Relaxed surfaces of LaCo2GeSi (I4mm)

Miller indices refer to the conventional cell with roughly a = 4.0 Å, c = 10.1 Å. A slab's termination, or an adsorbate's site, needn't be the most stable one. Unless it was free, the lattice is the bulk crystal's, which may come from another functional.

A (001) slab (8 Co, 4 Ge, 4 La and 4 Si atoms), relaxed in RPBE with the first 12 atoms held:
20
Lattice="5.8118 0 0 0 5.719 0 0 0 24.5572" pbc="T T F"
La 0 0 6.813
La 2.906 2.859 6.813
Si 2.906 0 7.942
Si 0 2.859 7.942
Co 1.453 1.43 9.08
Co 4.359 1.43 9.08
Co 1.453 4.289 9.08
Co 4.359 4.289 9.08
Ge 0 0 10.329
Ge 2.906 2.859 10.329
La 2.906 0 11.729
La 0 2.86 11.729
Si 0 0 13.211
Si 2.906 2.859 13.211
Co 1.453 1.43 14.251
Co 4.359 1.43 14.251
Co 1.453 4.289 14.251
Co 4.359 4.289 14.251
Ge 2.906 0 15.425
Ge 0 2.859 15.425

A (001) slab (8 Co, 4 Ge, 4 La and 4 Si atoms), relaxed in RPBE with the first 12 atoms held:
20
Lattice="5.8118 0 0 0 5.719 0 0 0 24.5572" pbc="T T F"
Ge 2.906 0 6.661
Ge 0 2.859 6.661
Co 1.453 1.43 7.835
Co 4.359 1.43 7.835
Co 1.453 4.289 7.835
Co 4.359 4.289 7.835
Si 0 0 8.889
Si 2.906 2.859 8.889
La 2.906 0 10.329
La 0 2.86 10.329
Ge 0 0 11.729
Ge 2.906 2.859 11.729
Co 1.453 1.43 12.989
Co 4.359 1.43 12.989
Co 1.453 4.289 12.989
Co 4.359 4.289 12.989
Si 2.906 0 14.125
Si 0 2.859 14.125
La 0 0 15.252
La 2.906 2.859 15.252

A (001) slab with N added as an adsorbate (8 Co, 4 Ge, 4 La, 1 N and 4 Si atoms), relaxed in RPBE with the first 12 atoms held:
21
Lattice="0 5.719 0 -5.8118 0 0 0 0 24.5572" pbc="T T F"
Ge -2.906 0 6.661
Ge 0 2.859 6.661
Co -4.359 1.43 7.835
Co -1.453 1.43 7.835
Co -4.359 4.289 7.835
Co -1.453 4.289 7.835
Si 0 0 8.889
Si -2.906 2.859 8.889
La -2.906 0 10.329
La 0 2.86 10.329
Ge 0 0 11.729
Ge -2.906 2.859 11.729
Co -4.322 1.393 12.922
Co -1.463 1.414 12.977
Co -4.343 4.302 12.972
Co -1.45 4.287 13.002
Si 0 2.859 14.08
Si -2.896 5.71 14.159
La -0.01 0.148 15.418
La -3.083 2.863 15.416
N -5.461 2.53 15.801

A (001) slab with N added as an adsorbate (8 Co, 4 Ge, 4 La, 1 N and 4 Si atoms), relaxed in RPBE with the first 12 atoms held:
21
Lattice="0 5.719 0 -5.8118 0 0 0 0 24.5572" pbc="T T F"
Ge -2.906 0 6.661
Ge 0 2.859 6.661
Co -4.359 1.43 7.835
Co -1.453 1.43 7.835
Co -4.359 4.289 7.835
Co -1.453 4.289 7.835
Si 0 0 8.889
Si -2.906 2.859 8.889
La -2.906 0 10.329
La 0 2.86 10.329
Ge 0 0 11.729
Ge -2.906 2.859 11.729
Co -4.336 1.401 12.95
Co -1.475 1.401 12.95
Co -4.353 4.298 12.987
Co -1.459 4.298 12.987
Si 0 2.868 14.089
Si -2.906 5.706 14.163
La -2.906 2.847 15.368
La 0 0.161 15.452
N 0 2.542 15.825
